Relaxed structures from a DFT study of the etch step (*N)2(*NH)SiF + H2S(g) → (*N)2SiF(SH)···*NH2 (H2S adding across the Si-N back bond (to *NH)) on β-Si3N4(0001) with 6.0 NH2 and 6.0 NH per nm²

They can include metastable forms, forms that only their symmetry keeps from distorting, and reference structures, such as a clean host or a free molecule. Many lattices were held, and may come from another functional. Learned potentials proposed many of the starting structures, and made any amorphous part.

A slab (1 F, 45 H, 68 N, 1 S and 45 Si atoms), relaxed in r2SCAN+rVV10 with the first 60 atoms held:
160
Lattice="13.1581 0 0 -6.5791 11.3953 0 0 0 25" pbc="T T F"
H 10.907 0.976 6
H 6.859 1.361 6
H 1.971 1.461 6
H 4.328 4.775 6
H 0.28 5.159 6
H 8.55 5.26 6
H -2.251 8.573 6
H 6.859 8.958 6
H 1.971 9.058 6
H 4.546 1.866 6.36
H -0.657 2.727 6.36
H 9.269 3.005 6.359
H -2.033 5.664 6.36
H 5.922 6.525 6.36
H 2.689 6.803 6.359
H 4.546 9.463 6.36
H -0.657 10.323 6.36
H -3.89 10.602 6.359
N 8.772 0 7.197
Si 10.487 0.212 7.197
Si 7.731 1.379 7.197
Si 1.52 2.207 7.197
N -0.203 2.392 7.197
N 4.609 2.426 7.197
N 8.752 2.779 7.197
N 2.193 3.798 7.197
Si 3.908 4.011 7.197
Si 1.152 5.177 7.197
Si 8.099 6.006 7.197
N -1.97 6.225 7.197
N 6.376 6.191 7.197
N 2.173 6.577 7.197
N -4.386 7.597 7.197
Si -2.672 7.809 7.197
Si 7.731 8.975 7.197
Si 1.52 9.804 7.197
N -0.203 9.989 7.197
N 4.609 10.023 7.197
N -4.406 10.375 7.197
N 4.386 0 8.649
N 10.985 1.02 8.649
N 1.97 1.372 8.649
N 6.783 1.406 8.649
Si 5.059 1.591 8.649
Si -1.152 2.42 8.649
Si 9.251 3.586 8.649
N -2.193 3.799 8.649
N 4.406 4.818 8.649
N 0.203 5.205 8.649
N 8.549 5.171 8.649
Si -1.52 5.389 8.649
Si 5.427 6.218 8.649
Si 2.672 7.384 8.649
N 4.386 7.597 8.649
N -2.173 8.617 8.649
N 1.97 8.969 8.649
N 6.782 9.003 8.649
Si 5.059 9.188 8.649
Si -1.152 10.017 8.649
Si -3.908 11.183 8.649
N 8.772 0.001 10.131
Si 10.494 0.199 10.102
Si 7.739 1.391 10.102
Si 1.508 2.216 10.087
N -0.218 2.39 10.097
N 4.616 2.415 10.095
N 8.762 2.793 10.095
N 2.192 3.804 10.126
Si 3.915 4.001 10.102
Si 1.158 5.194 10.101
Si 8.086 6.006 10.102
N -1.962 6.21 10.094
N 6.36 6.187 10.095
N 2.18 6.593 10.095
N -4.386 7.596 10.128
Si -2.665 7.797 10.102
Si 7.737 8.984 10.102
Si 1.505 9.805 10.102
N -0.22 9.991 10.095
N 4.618 10.01 10.094
N -4.401 10.389 10.095
N 1.972 1.389 11.533
N 4.383 0 11.649
N 10.991 1 11.558
N 6.793 1.419 11.555
Si 5.074 1.584 11.553
Si -1.162 2.401 11.561
Si 9.249 3.602 11.558
N 4.41 4.8 11.558
N 0.214 5.217 11.556
N 8.536 5.176 11.556
Si -1.508 5.388 11.558
Si 5.418 6.207 11.558
Si 2.669 7.404 11.556
N 4.387 7.596 11.646
N -2.172 8.602 11.554
N 1.952 8.974 11.556
N 6.794 9.007 11.553
Si 5.077 9.184 11.556
Si -1.166 10.005 11.556
Si -3.915 11.195 11.555
N -2.187 3.795 11.657
N -0.144 2.4 12.949
N 4.556 2.455 12.933
N 8.753 2.725 12.937
N 6.422 6.214 12.941
N -2.02 6.257 12.935
N 2.176 6.528 12.938
N -0.158 10.014 12.935
N 4.563 10.049 12.936
N -4.442 10.348 12.932
Si 10.475 0.223 13.023
Si 7.724 1.363 13.017
Si 1.544 2.237 12.957
Si 3.9 4.031 13.023
Si 1.142 5.173 13.016
Si 8.119 6.013 13.018
Si -2.686 7.835 13.024
Si 7.717 8.97 13.024
Si 1.536 9.805 13.02
N 8.768 -0.001 13.18
N 2.192 3.806 13.167
N -4.39 7.605 13.178
H 9.512 2.675 13.619
H -0.479 3.089 13.624
H -2.441 5.627 13.62
H 2.931 6.485 13.623
H 6.09 6.905 13.617
H 4.166 9.415 13.629
H -0.513 10.668 13.632
H 4.299 1.827 13.687
H -3.795 10.441 13.71
F 2.031 1.409 14.256
N 10.907 1.131 14.425
N 6.727 1.31 14.432
N 4.329 4.918 14.435
N 0.147 5.102 14.431
N 8.688 5.18 14.422
N -2.236 8.719 14.434
N 6.716 8.88 14.429
N 2.095 8.975 14.426
H -0.521 5.855 14.54
H 11.89 1.293 14.597
H 6.146 2.116 14.615
H 8.379 4.226 14.554
H 5.302 5.153 14.573
H 1.784 8.025 14.571
H -1.252 8.897 14.584
H 6.085 9.654 14.587
H 10.449 0.836 15.278
H 7.229 1.037 15.268
H 3.885 4.61 15.291
H 0.679 4.96 15.282
H 8.625 5.712 15.28
H -2.691 8.417 15.284
H 7.228 8.66 15.274
H 2.065 9.513 15.282
H -0.475 3.24 16.028
H 0.963 1.955 16.099
S 0.121 2.51 16.988

A slab (1 F, 45 H, 68 N, 1 S and 45 Si atoms), relaxed in r2SCAN+rVV10 with the first 60 atoms held:
160
Lattice="13.1581 0 0 -6.5791 11.3953 0 0 0 25" pbc="T T F"
H 10.907 0.976 6
H 6.859 1.361 6
H 1.971 1.461 6
H 4.328 4.775 6
H 0.28 5.159 6
H 8.55 5.26 6
H -2.251 8.573 6
H 6.859 8.958 6
H 1.971 9.058 6
H 4.546 1.866 6.36
H -0.657 2.727 6.36
H 9.269 3.005 6.359
H -2.033 5.664 6.36
H 5.922 6.525 6.36
H 2.689 6.803 6.359
H 4.546 9.463 6.36
H -0.657 10.323 6.36
H -3.89 10.602 6.359
N 8.772 0 7.197
Si 10.487 0.212 7.197
Si 7.731 1.379 7.197
Si 1.52 2.207 7.197
N -0.203 2.392 7.197
N 4.609 2.426 7.197
N 8.752 2.779 7.197
N 2.193 3.798 7.197
Si 3.908 4.011 7.197
Si 1.152 5.177 7.197
Si 8.099 6.006 7.197
N -1.97 6.225 7.197
N 6.376 6.191 7.197
N 2.173 6.577 7.197
N -4.386 7.597 7.197
Si -2.672 7.809 7.197
Si 7.731 8.975 7.197
Si 1.52 9.804 7.197
N -0.203 9.989 7.197
N 4.609 10.023 7.197
N -4.406 10.375 7.197
N 4.386 0 8.649
N 10.985 1.02 8.649
N 1.97 1.372 8.649
N 6.783 1.406 8.649
Si 5.059 1.591 8.649
Si -1.152 2.42 8.649
Si 9.251 3.586 8.649
N -2.193 3.799 8.649
N 4.406 4.818 8.649
N 0.203 5.205 8.649
N 8.549 5.171 8.649
Si -1.52 5.389 8.649
Si 5.427 6.218 8.649
Si 2.672 7.384 8.649
N 4.386 7.597 8.649
N -2.173 8.617 8.649
N 1.97 8.969 8.649
N 6.782 9.003 8.649
Si 5.059 9.188 8.649
Si -1.152 10.017 8.649
Si -3.908 11.183 8.649
N 8.772 0.006 10.125
Si 10.49 0.199 10.105
Si 7.737 1.394 10.103
Si 1.519 2.22 10.079
N -0.217 2.39 10.12
N 4.61 2.417 10.091
N 8.771 2.793 10.101
N 2.192 3.804 10.113
Si 3.914 4.006 10.099
Si 1.157 5.192 10.106
Si 8.084 6.001 10.105
N -1.961 6.204 10.099
N 6.36 6.183 10.094
N 2.176 6.592 10.09
N 8.77 7.589 10.121
Si -2.67 7.792 10.101
Si 7.735 8.975 10.101
Si 1.504 9.809 10.1
N -0.221 9.99 10.094
N 4.62 10.016 10.093
N -4.405 10.383 10.089
N 2.005 1.386 11.507
N 6.779 1.421 11.546
Si 5.063 1.587 11.548
N 4.396 4.813 11.549
Si 2.673 7.41 11.544
N -2.194 8.608 11.547
N 1.954 8.977 11.544
N 6.791 9.002 11.547
Si -3.905 11.176 11.545
N 10.987 0.994 11.579
Si -1.192 2.399 11.553
Si 9.241 3.6 11.574
N 0.216 5.182 11.562
N 8.54 5.174 11.558
Si -1.497 5.396 11.572
Si 5.417 6.21 11.557
N 4.39 7.603 11.637
Si 5.077 9.187 11.554
Si -1.172 9.995 11.554
N -2.194 11.392 11.649
N -2.177 3.791 11.702
N 4.524 2.474 12.911
N 8.728 2.717 12.938
N 6.418 6.196 12.939
N -2.02 6.277 12.927
N 2.166 6.548 12.91
N -0.178 9.97 12.936
N 4.578 10.067 12.932
N -4.476 10.358 12.923
Si 10.421 0.209 13.045
Si 7.698 1.354 13.012
N -0.103 2.146 13.034
Si 1.702 2.228 12.951
Si 3.885 4.061 13.022
Si 8.119 6.009 13.028
Si -2.698 7.843 13.026
Si 7.703 8.964 13.026
Si 1.515 9.776 13.02
N 2.164 3.825 13.133
Si 1.122 5.217 13.06
N 2.143 11.373 13.137
H -0.221 1.139 13.215
N 8.757 7.606 13.169
H 9.475 2.668 13.635
H 6.068 6.856 13.636
H 4.418 1.88 13.726
H -2.358 5.65 13.657
H 2.855 6.588 13.658
H 4.256 9.429 13.66
H -3.869 10.494 13.726
H -0.554 10.584 13.655
H -0.369 2.565 14.002
F 2.188 1.367 14.199
N 6.704 1.308 14.426
N 4.289 4.91 14.448
N 8.688 5.188 14.427
N -2.265 8.723 14.44
N 6.716 8.883 14.437
N 2.08 8.974 14.434
N 10.751 1.079 14.468
N 0.27 5.278 14.503
H 8.397 4.238 14.601
H -0.467 5.953 14.635
H -1.285 8.845 14.649
H 6.213 2.154 14.686
H 5.249 5.127 14.664
H 1.726 8.055 14.66
H 6.135 9.68 14.661
H 11.621 1.352 14.954
H 0.192 4.472 15.141
H 7.155 0.911 15.24
H 10.048 0.942 15.183
H 3.729 4.718 15.268
H 8.737 5.728 15.279
H -2.784 8.471 15.271
H 7.214 8.576 15.263
H 2.156 9.551 15.262
H 0.95 2.033 16.238
S -0.267 2.585 16.163

A slab (1 F, 45 H, 68 N, 1 S and 45 Si atoms), relaxed in r2SCAN+rVV10 with the first 60 atoms held:
160
Lattice="13.1581 0 0 -6.5791 11.3953 0 0 0 25" pbc="T T F"
H 10.907 0.976 6
H 6.859 1.361 6
H 1.971 1.461 6
H 4.328 4.775 6
H 0.28 5.159 6
H 8.55 5.26 6
H -2.251 8.573 6
H 6.859 8.958 6
H 1.971 9.058 6
H 4.546 1.866 6.36
H -0.657 2.727 6.36
H 9.269 3.005 6.359
H -2.033 5.664 6.36
H 5.922 6.525 6.36
H 2.689 6.803 6.359
H 4.546 9.463 6.36
H -0.657 10.323 6.36
H -3.89 10.602 6.359
N 8.772 0 7.197
Si 10.487 0.212 7.197
Si 7.731 1.379 7.197
Si 1.52 2.207 7.197
N -0.203 2.392 7.197
N 4.609 2.426 7.197
N 8.752 2.779 7.197
N 2.193 3.798 7.197
Si 3.908 4.011 7.197
Si 1.152 5.177 7.197
Si 8.099 6.006 7.197
N -1.97 6.225 7.197
N 6.376 6.191 7.197
N 2.173 6.577 7.197
N -4.386 7.597 7.197
Si -2.672 7.809 7.197
Si 7.731 8.975 7.197
Si 1.52 9.804 7.197
N -0.203 9.989 7.197
N 4.609 10.023 7.197
N -4.406 10.375 7.197
N 4.386 0 8.649
N 10.985 1.02 8.649
N 1.97 1.372 8.649
N 6.783 1.406 8.649
Si 5.059 1.591 8.649
Si -1.152 2.42 8.649
Si 9.251 3.586 8.649
N -2.193 3.799 8.649
N 4.406 4.818 8.649
N 0.203 5.205 8.649
N 8.549 5.171 8.649
Si -1.52 5.389 8.649
Si 5.427 6.218 8.649
Si 2.672 7.384 8.649
N 4.386 7.597 8.649
N -2.173 8.617 8.649
N 1.97 8.969 8.649
N 6.782 9.003 8.649
Si 5.059 9.188 8.649
Si -1.152 10.017 8.649
Si -3.908 11.183 8.649
N 8.775 0.004 10.131
Si 10.494 0.195 10.099
Si 7.74 1.395 10.107
Si 1.516 2.214 10.085
N -0.212 2.4 10.1
N 4.617 2.408 10.1
N 8.767 2.794 10.104
N 2.194 3.799 10.117
Si 3.916 3.996 10.098
Si 1.158 5.19 10.099
Si 8.086 6.006 10.109
N -1.957 6.215 10.096
N 6.358 6.185 10.088
N 2.17 6.594 10.093
N -4.386 7.596 10.116
Si -2.668 7.8 10.105
Si 7.737 8.981 10.101
Si 1.502 9.809 10.102
N -0.222 9.993 10.097
N 4.619 10.012 10.092
N -4.402 10.389 10.094
N 1.95 1.375 11.539
Si -1.196 2.422 11.516
N 4.397 4.799 11.549
Si 5.402 6.208 11.539
Si 2.66 7.413 11.548
N 6.793 9.009 11.547
Si 5.079 9.173 11.549
N 11.012 0.993 11.562
N 6.807 1.418 11.569
Si 5.085 1.577 11.56
Si 9.236 3.62 11.57
N -2.189 3.807 11.635
N 0.218 5.192 11.558
N 8.525 5.186 11.568
Si -1.504 5.398 11.56
N 4.373 7.596 11.618
N -2.169 8.593 11.56
N 1.945 8.983 11.556
Si -1.166 9.996 11.564
Si -3.914 11.179 11.561
N -2.196 11.391 11.652
N 4.545 2.451 12.93
N 8.793 2.719 12.943
N -2.014 6.245 12.946
N 6.381 6.224 12.916
N 2.168 6.545 12.932
N -0.158 10.015 12.942
N 4.552 10.017 12.933
N -4.455 10.342 12.936
Si 10.482 0.193 13.017
Si 7.748 1.379 13.037
Si 1.585 2.229 12.964
N -0.186 2.401 13.013
Si 3.901 4.033 13.019
Si 1.15 5.192 13.023
Si -2.692 7.818 13.032
Si 7.716 8.95 13.024
Si 1.534 9.807 13.028
N 2.183 3.802 13.135
Si 8.068 6.017 13.053
N 8.768 7.593 13.135
N 8.781 0.002 13.18
H -0.403 3.264 13.555
H 2.903 6.532 13.638
H 6.037 6.882 13.615
H 4.13 9.375 13.606
H -0.736 1.632 13.664
H 4.372 1.841 13.722
H -2.256 5.609 13.71
H -3.814 10.43 13.722
H -0.528 10.639 13.657
H 9.313 2.995 13.785
F 1.971 1.397 14.269
N 11.276 0.953 14.362
N 4.306 4.909 14.435
N 0.194 5.042 14.42
N -2.256 8.696 14.448
N 6.726 8.828 14.424
N 2.098 8.985 14.435
N 6.761 1.342 14.455
H 6.198 2.16 14.647
H 7.787 4.37 14.635
H 5.268 5.17 14.605
N 8.28 5.252 14.554
H 1.749 8.055 14.621
H -1.271 8.838 14.623
H -0.556 5.661 14.684
H 6.092 9.576 14.653
H 10.928 1.817 14.843
H 9.201 5.103 14.979
H 11.589 0.306 15.076
H 0.538 4.535 15.223
H 7.182 8.448 15.243
H 7.273 1.078 15.289
H 3.83 4.635 15.284
H -2.72 8.361 15.284
H 2.102 9.548 15.277
S 10.872 3.765 15.767
H 9.841 3.52 16.592

A slab (1 F, 45 H, 68 N, 1 S and 45 Si atoms), relaxed in r2SCAN+rVV10 with the first 60 atoms held:
160
Lattice="13.1581 0 0 -6.5791 11.3953 0 0 0 25" pbc="T T F"
H 10.907 0.976 6
H 6.859 1.361 6
H 1.971 1.461 6
H 4.328 4.775 6
H 0.28 5.159 6
H 8.55 5.26 6
H -2.251 8.573 6
H 6.859 8.958 6
H 1.971 9.058 6
H 4.546 1.866 6.36
H -0.657 2.727 6.36
H 9.269 3.005 6.359
H -2.033 5.664 6.36
H 5.922 6.525 6.36
H 2.689 6.803 6.359
H 4.546 9.463 6.36
H -0.657 10.323 6.36
H -3.89 10.602 6.359
N 8.772 0 7.197
Si 10.487 0.212 7.197
Si 7.731 1.379 7.197
Si 1.52 2.207 7.197
N -0.203 2.392 7.197
N 4.609 2.426 7.197
N 8.752 2.779 7.197
N 2.193 3.798 7.197
Si 3.908 4.011 7.197
Si 1.152 5.177 7.197
Si 8.099 6.006 7.197
N -1.97 6.225 7.197
N 6.376 6.191 7.197
N 2.173 6.577 7.197
N -4.386 7.597 7.197
Si -2.672 7.809 7.197
Si 7.731 8.975 7.197
Si 1.52 9.804 7.197
N -0.203 9.989 7.197
N 4.609 10.023 7.197
N -4.406 10.375 7.197
N 4.386 0 8.649
N 10.985 1.02 8.649
N 1.97 1.372 8.649
N 6.783 1.406 8.649
Si 5.059 1.591 8.649
Si -1.152 2.42 8.649
Si 9.251 3.586 8.649
N -2.193 3.799 8.649
N 4.406 4.818 8.649
N 0.203 5.205 8.649
N 8.549 5.171 8.649
Si -1.52 5.389 8.649
Si 5.427 6.218 8.649
Si 2.672 7.384 8.649
N 4.386 7.597 8.649
N -2.173 8.617 8.649
N 1.97 8.969 8.649
N 6.782 9.003 8.649
Si 5.059 9.188 8.649
Si -1.152 10.017 8.649
Si -3.908 11.183 8.649
Si 10.497 0.19 10.096
Si 7.746 1.372 10.092
Si 1.513 2.193 10.139
N -0.218 2.401 10.09
N 4.624 2.421 10.092
N 8.765 2.783 10.093
N 2.193 3.787 10.122
Si 3.908 4.002 10.097
Si 1.164 5.175 10.095
Si 8.084 6.014 10.097
N -1.951 6.219 10.094
N 6.36 6.19 10.093
N 2.172 6.587 10.092
N -4.383 7.599 10.124
Si -2.664 7.804 10.103
Si 7.742 8.992 10.102
Si 1.5 9.797 10.102
N -0.223 9.992 10.097
N 4.626 10.008 10.097
N -4.401 10.398 10.104
N 2.204 11.383 10.119
N 6.814 1.376 11.538
Si 5.101 1.604 11.547
Si -1.202 2.421 11.492
Si 9.235 3.609 11.543
N 4.376 4.832 11.536
N 8.532 5.18 11.549
Si 5.409 6.207 11.549
N 6.792 8.984 11.55
N 10.996 0.996 11.562
N 1.899 1.376 11.615
N -2.201 3.811 11.638
N 0.223 5.166 11.554
Si -1.493 5.398 11.552
Si 2.661 7.389 11.556
N 4.378 7.596 11.649
N -2.178 8.611 11.555
N 1.944 8.962 11.554
Si 5.081 9.173 11.554
Si -1.179 10.023 11.558
Si -3.929 11.215 11.581
N 4.38 0.026 11.654
N 4.76 2.563 12.916
N 8.74 2.721 12.915
N 6.41 6.192 12.936
N -2.008 6.265 12.928
N 2.163 6.507 12.937
N -0.17 10.003 12.939
N 4.579 10.04 12.94
N -4.451 10.308 12.929
Si 10.454 0.19 13.015
Si 7.721 1.353 13.01
N -0.208 2.432 12.968
Si 3.918 4.039 13.008
Si 1.176 5.121 13.011
Si 8.104 6.002 13.012
Si -2.687 7.838 13.023
Si 7.713 8.94 13.021
Si 1.521 9.791 13.015
N 2.179 11.382 13.143
Si 1.637 2.111 13.245
N 2.214 3.745 13.166
N 8.771 7.58 13.178
H -0.375 3.335 13.465
H -0.759 1.794 13.591
H -2.381 5.627 13.629
H 2.916 6.475 13.626
H 6.072 6.867 13.625
H 4.167 9.401 13.622
H 4.514 1.939 13.675
H 9.251 3.009 13.74
H -3.852 10.457 13.733
H -0.535 10.635 13.65
F 2.852 1.218 13.934
N 11.05 0.962 14.435
N 4.282 4.949 14.43
N 0.138 4.991 14.373
N 8.632 5.152 14.439
N -2.241 8.702 14.443
N 6.714 8.834 14.429
N 2.1 8.978 14.42
N 6.79 1.304 14.462
H 5.246 5.165 14.637
H -0.517 5.728 14.586
H 1.79 8.033 14.598
H -1.261 8.863 14.621
H 6.084 9.607 14.597
H 6.222 2.098 14.719
H 8.078 4.345 14.699
H 11.789 0.554 14.996
H 10.493 1.591 14.993
H 0.488 4.498 15.186
H 8.715 5.769 15.238
H 7.263 0.906 15.262
H 3.767 4.666 15.254
H -2.739 8.448 15.285
H 7.233 8.617 15.271
H 2.135 9.531 15.265
S 0.81 1.892 15.486
H 1.948 1.491 16.064

A slab (1 F, 45 H, 68 N, 1 S and 45 Si atoms), relaxed in r2SCAN+rVV10 with the first 60 atoms held:
160
Lattice="13.1581 0 0 -6.5791 11.3953 0 0 0 25" pbc="T T F"
H 10.907 0.976 6
H 6.859 1.361 6
H 1.971 1.461 6
H 4.328 4.775 6
H 0.28 5.159 6
H 8.55 5.26 6
H -2.251 8.573 6
H 6.859 8.958 6
H 1.971 9.058 6
H 4.546 1.866 6.36
H -0.657 2.727 6.36
H 9.269 3.005 6.359
H -2.033 5.664 6.36
H 5.922 6.525 6.36
H 2.689 6.803 6.359
H 4.546 9.463 6.36
H -0.657 10.323 6.36
H -3.89 10.602 6.359
N 8.772 0 7.197
Si 10.487 0.212 7.197
Si 7.731 1.379 7.197
Si 1.52 2.207 7.197
N -0.203 2.392 7.197
N 4.609 2.426 7.197
N 8.752 2.779 7.197
N 2.193 3.798 7.197
Si 3.908 4.011 7.197
Si 1.152 5.177 7.197
Si 8.099 6.006 7.197
N -1.97 6.225 7.197
N 6.376 6.191 7.197
N 2.173 6.577 7.197
N -4.386 7.597 7.197
Si -2.672 7.809 7.197
Si 7.731 8.975 7.197
Si 1.52 9.804 7.197
N -0.203 9.989 7.197
N 4.609 10.023 7.197
N -4.406 10.375 7.197
N 4.386 0 8.649
N 10.985 1.02 8.649
N 1.97 1.372 8.649
N 6.783 1.406 8.649
Si 5.059 1.591 8.649
Si -1.152 2.42 8.649
Si 9.251 3.586 8.649
N -2.193 3.799 8.649
N 4.406 4.818 8.649
N 0.203 5.205 8.649
N 8.549 5.171 8.649
Si -1.52 5.389 8.649
Si 5.427 6.218 8.649
Si 2.672 7.384 8.649
N 4.386 7.597 8.649
N -2.173 8.617 8.649
N 1.97 8.969 8.649
N 6.782 9.003 8.649
Si 5.059 9.188 8.649
Si -1.152 10.017 8.649
Si -3.908 11.183 8.649
N 8.773 0.001 10.131
Si 10.494 0.199 10.102
Si 7.739 1.391 10.102
Si 1.508 2.215 10.087
N -0.218 2.39 10.097
N 4.616 2.415 10.095
N 8.762 2.793 10.095
N 2.192 3.804 10.126
Si 3.914 4.001 10.102
Si 1.158 5.194 10.101
Si 8.086 6.006 10.102
N -1.962 6.21 10.094
N 6.36 6.186 10.094
N 2.18 6.593 10.095
N -4.386 7.595 10.129
Si -2.665 7.797 10.103
Si 7.737 8.984 10.102
Si 1.505 9.805 10.102
N -0.22 9.991 10.095
N 4.618 10.01 10.094
N -4.402 10.389 10.094
N 1.971 1.388 11.534
N 4.383 0 11.649
N 10.991 1 11.558
N 6.794 1.419 11.555
Si 5.075 1.584 11.552
Si -1.162 2.401 11.561
Si 9.249 3.602 11.558
N 4.41 4.8 11.558
N 0.214 5.218 11.556
N 8.536 5.175 11.556
Si -1.507 5.388 11.558
Si 5.418 6.207 11.558
Si 2.669 7.404 11.555
N 4.387 7.596 11.645
N -2.172 8.602 11.554
N 1.952 8.975 11.555
N 6.794 9.006 11.552
Si 5.078 9.183 11.556
Si -1.166 10.005 11.557
Si -3.915 11.195 11.555
N -2.187 3.795 11.657
N 4.555 2.455 12.932
N 8.753 2.724 12.937
N 6.421 6.213 12.941
N -2.02 6.258 12.935
N 2.175 6.529 12.937
N -0.158 10.013 12.935
N 4.563 10.049 12.935
N -4.44 10.344 12.93
Si 10.475 0.223 13.023
Si 7.724 1.363 13.017
Si 1.543 2.238 12.957
N -0.146 2.401 12.951
Si 3.899 4.031 13.023
Si 1.142 5.174 13.016
Si 8.119 6.012 13.019
Si -2.686 7.835 13.023
Si 7.717 8.968 13.023
Si 1.535 9.804 13.02
N 8.768 -0.001 13.18
N 2.192 3.806 13.168
N -4.39 7.604 13.178
H 9.512 2.674 13.619
H -0.478 3.097 13.621
H -2.439 5.628 13.62
H 2.93 6.486 13.624
H 6.089 6.904 13.617
H 4.164 9.414 13.628
H -0.515 10.667 13.632
H 4.3 1.826 13.686
H -3.795 10.439 13.71
F 2.031 1.409 14.255
N 10.909 1.129 14.427
N 6.727 1.309 14.431
N 4.328 4.918 14.435
N 0.145 5.099 14.428
N 8.687 5.179 14.422
N -2.237 8.72 14.433
N 6.715 8.88 14.428
N 2.095 8.976 14.427
H -0.523 5.851 14.545
H 11.893 1.284 14.598
H 6.146 2.116 14.616
H 8.378 4.225 14.553
H 5.302 5.152 14.574
H 1.783 8.026 14.573
H -1.253 8.894 14.586
H 6.082 9.654 14.581
H 10.451 0.829 15.278
H 7.227 1.034 15.267
H 3.883 4.613 15.29
H 0.664 4.93 15.282
H 8.622 5.71 15.281
H -2.696 8.42 15.284
H 7.225 8.664 15.275
H 2.064 9.515 15.282
H 0.973 1.961 16.072
H -0.529 3.176 16.066
S 0.146 2.479 16.995

A slab (1 F, 45 H, 68 N, 1 S and 45 Si atoms), relaxed in r2SCAN+rVV10 with the first 60 atoms held:
160
Lattice="13.1581 0 0 -6.5791 11.3953 0 0 0 25" pbc="T T F"
H 10.907 0.976 6
H 6.859 1.361 6
H 1.971 1.461 6
H 4.328 4.775 6
H 0.28 5.159 6
H 8.55 5.26 6
H -2.251 8.573 6
H 6.859 8.958 6
H 1.971 9.058 6
H 4.546 1.866 6.36
H -0.657 2.727 6.36
H 9.269 3.005 6.359
H -2.033 5.664 6.36
H 5.922 6.525 6.36
H 2.689 6.803 6.359
H 4.546 9.463 6.36
H -0.657 10.323 6.36
H -3.89 10.602 6.359
N 8.772 0 7.197
Si 10.487 0.212 7.197
Si 7.731 1.379 7.197
Si 1.52 2.207 7.197
N -0.203 2.392 7.197
N 4.609 2.426 7.197
N 8.752 2.779 7.197
N 2.193 3.798 7.197
Si 3.908 4.011 7.197
Si 1.152 5.177 7.197
Si 8.099 6.006 7.197
N -1.97 6.225 7.197
N 6.376 6.191 7.197
N 2.173 6.577 7.197
N -4.386 7.597 7.197
Si -2.672 7.809 7.197
Si 7.731 8.975 7.197
Si 1.52 9.804 7.197
N -0.203 9.989 7.197
N 4.609 10.023 7.197
N -4.406 10.375 7.197
N 4.386 0 8.649
N 10.985 1.02 8.649
N 1.97 1.372 8.649
N 6.783 1.406 8.649
Si 5.059 1.591 8.649
Si -1.152 2.42 8.649
Si 9.251 3.586 8.649
N -2.193 3.799 8.649
N 4.406 4.818 8.649
N 0.203 5.205 8.649
N 8.549 5.171 8.649
Si -1.52 5.389 8.649
Si 5.427 6.218 8.649
Si 2.672 7.384 8.649
N 4.386 7.597 8.649
N -2.173 8.617 8.649
N 1.97 8.969 8.649
N 6.782 9.003 8.649
Si 5.059 9.188 8.649
Si -1.152 10.017 8.649
Si -3.908 11.183 8.649
N 8.773 0 10.133
Si 10.494 0.199 10.102
Si 7.739 1.391 10.102
Si 1.507 2.216 10.087
N -0.218 2.39 10.097
N 4.616 2.415 10.095
N 8.762 2.792 10.095
N 2.192 3.804 10.128
Si 3.914 4.001 10.102
Si 1.157 5.194 10.103
Si 8.085 6.006 10.102
N -1.961 6.211 10.094
N 6.36 6.186 10.094
N 2.18 6.593 10.095
N -4.386 7.596 10.129
Si -2.665 7.797 10.102
Si 7.737 8.984 10.102
Si 1.505 9.805 10.103
N -0.219 9.991 10.095
N 4.617 10.01 10.094
N -4.402 10.389 10.094
N 1.97 1.387 11.534
N 4.384 0.001 11.648
N 10.992 1 11.559
N 6.793 1.419 11.555
Si 5.074 1.584 11.552
Si -1.162 2.403 11.561
Si 9.249 3.603 11.557
N 4.41 4.8 11.559
N 0.217 5.217 11.558
N 8.535 5.176 11.555
Si -1.505 5.388 11.559
Si 5.417 6.207 11.556
Si 2.667 7.402 11.558
N 4.386 7.596 11.645
N -2.172 8.604 11.553
N 1.951 8.973 11.557
N 6.793 9.009 11.552
Si 5.076 9.183 11.555
Si -1.166 10.005 11.555
Si -3.914 11.195 11.554
N -2.187 3.796 11.656
N 4.552 2.453 12.931
N 8.753 2.725 12.936
N 6.425 6.223 12.935
N -2.024 6.26 12.931
N 2.174 6.525 12.94
N -0.159 10.015 12.935
N 4.56 10.047 12.935
N -4.437 10.343 12.929
Si 10.474 0.223 13.022
Si 7.724 1.364 13.017
Si 1.539 2.237 12.956
N -0.148 2.403 12.951
Si 3.901 4.033 13.028
Si 1.138 5.171 13.027
Si 8.12 6.015 13.017
Si -2.686 7.836 13.021
Si 7.718 8.97 13.021
Si 1.534 9.804 13.021
N 8.768 -0.001 13.183
N 2.192 3.802 13.184
N -4.39 7.606 13.179
H 9.512 2.675 13.619
H -0.473 3.108 13.618
H -2.439 5.628 13.618
H 2.928 6.483 13.628
H 6.092 6.914 13.61
H 4.156 9.412 13.624
H -0.516 10.669 13.632
H 4.306 1.824 13.688
H -3.785 10.43 13.705
F 2.017 1.396 14.254
N 10.911 1.13 14.425
N 6.726 1.313 14.432
N 4.353 4.926 14.425
N 0.127 5.085 14.415
N 8.683 5.18 14.421
N -2.235 8.721 14.433
N 6.714 8.883 14.425
N 2.092 8.974 14.428
H 8.376 4.225 14.548
H 5.33 5.17 14.518
H 11.892 1.328 14.568
H 6.149 2.123 14.617
H -0.556 5.816 14.553
H 1.782 8.022 14.569
H -1.249 8.888 14.582
H 6.075 9.653 14.572
H 10.468 0.822 15.28
H 7.229 1.041 15.268
H 3.961 4.602 15.301
H 0.564 4.801 15.282
H 8.615 5.71 15.28
H -2.686 8.405 15.282
H 7.223 8.669 15.274
H 2.048 9.511 15.283
H 2.143 2.443 16.025
S 2.218 3.446 16.916
H 2.219 2.62 17.971
